Relaxed structures from a DFT study of a free-standing (100) film of 6 cation layers cut from antipolar orthorhombic (Pbca) HfO2; indexed on a 10.0 × 5.2 × 5.0 Å cell, at +3% biaxial strain, bare

They can include metastable forms, forms that only their symmetry keeps from distorting, and reference structures, such as a clean host or a free molecule. Many lattices were held, and may come from another functional. Learned potentials proposed many of the starting structures, and made any amorphous part.

A bulk crystal (HfO2), relaxed in r2SCAN+rVV10 with the lattice of the film's plane held:
{"group": "Pbca", "cell": {"a": 5.193, "b": 9.723, "c": 5.372}, "sites": [["Hf", "8c", 0.2437, 0.614, 0.9613], ["O", "8c", 0.0018, 0.5248, 0.2642], ["O", "8c", 0.132, 0.2092, 0.6258]]}

A film (12 Hf and 24 O atoms), relaxed in r2SCAN+rVV10:
36
Lattice="5.1928 0 0 0 5.3718 0 0 0 27.8" pbc="T T F"
O 2.204 3.61 6.978
O 4.8 4.445 6.978
Hf 3.83 3.069 7.984
Hf 1.233 4.986 7.984
O 2.556 1.219 8.729
O 5.152 1.464 8.729
O 0.038 3.999 9.39
O 2.634 4.056 9.39
Hf 3.912 0.26 10.146
Hf 1.315 2.423 10.146
O 0.665 0.683 11.071
O 3.261 2 11.071
O 0.696 3.345 11.883
O 3.292 4.709 11.882
Hf 3.925 2.909 12.795
Hf 1.328 5.146 12.795
O 5.184 1.263 13.654
O 2.588 1.42 13.654
O 2.597 3.949 14.146
O 0.001 4.106 14.146
Hf 3.856 0.223 15.005
Hf 1.26 2.46 15.005
O 1.892 0.66 15.918
O 4.489 2.024 15.917
O 1.923 3.369 16.729
O 4.519 4.686 16.73
Hf 3.869 2.946 17.654
Hf 1.272 5.109 17.654
O 2.55 1.313 18.411
O 5.146 1.37 18.411
O 0.031 3.905 19.071
O 2.628 4.15 19.071
Hf 3.951 0.383 19.816
Hf 1.354 2.3 19.817
O 0.384 0.924 20.822
O 2.98 1.759 20.822

A film (12 Hf and 24 O atoms), relaxed in r2SCAN+rVV10:
36
Lattice="5.1928 0 0 0 5.3718 0 0 0 27.9" pbc="T T F"
O 2.209 3.607 7.005
O 4.805 4.445 7.005
Hf 3.836 3.068 8.01
Hf 1.239 4.984 8.01
O 2.562 1.218 8.756
O 5.158 1.462 8.756
O 0.044 3.997 9.416
O 2.641 4.054 9.416
Hf 3.918 0.259 10.172
Hf 1.321 2.422 10.173
O 0.67 0.682 11.098
O 3.266 1.998 11.099
O 0.701 3.345 11.908
O 3.297 4.708 11.908
Hf 3.931 2.909 12.822
Hf 1.334 5.144 12.822
O 5.19 1.261 13.684
O 2.593 1.42 13.684
O 2.604 3.95 14.173
O 0.007 4.103 14.172
Hf 3.865 0.223 15.034
Hf 1.269 2.459 15.035
O 1.91 0.664 15.957
O 4.506 2.018 15.957
O 1.941 3.365 16.75
O 4.537 4.688 16.75
Hf 3.878 2.946 17.686
Hf 1.281 5.108 17.686
O 0.074 1.346 18.443
O 2.67 1.337 18.443
O 2.565 4.049 19.116
O 5.162 4.006 19.115
Hf 3.847 0.372 19.86
Hf 1.251 2.312 19.859
O 2.312 1.011 20.895
O 4.908 1.675 20.894

A film (12 Hf and 24 O atoms), relaxed in r2SCAN+rVV10:
36
Lattice="5.1928 0 0 0 5.3718 0 0 0 28" pbc="T T F"
O 4.813 3.61 7.012
O 2.217 4.437 7.012
Hf 3.189 3.068 8.015
Hf 0.592 4.979 8.015
O 4.512 1.245 8.735
O 1.915 1.431 8.735
O 1.757 3.978 9.432
O 4.354 4.069 9.432
Hf 3.102 0.273 10.155
Hf 0.506 2.403 10.155
O 1.276 0.792 11.135
O 3.873 1.883 11.135
O 0.578 3.463 11.929
O 3.175 4.585 11.929
Hf 3.939 2.931 12.905
Hf 1.343 5.116 12.905
O 0.061 1.273 13.724
O 2.658 1.402 13.724
O 2.546 3.959 14.276
O 5.142 4.088 14.276
Hf 3.861 0.245 15.095
Hf 1.264 2.431 15.095
O 2.028 0.776 16.071
O 4.625 1.899 16.071
O 1.331 3.478 16.865
O 3.928 4.569 16.865
Hf 4.698 2.959 17.845
Hf 2.102 5.089 17.845
O 0.85 1.292 18.568
O 3.447 1.384 18.568
O 3.289 3.931 19.265
O 0.692 4.117 19.265
Hf 4.611 0.383 19.985
Hf 2.015 2.294 19.985
O 2.986 0.924 20.988
O 0.39 1.753 20.988
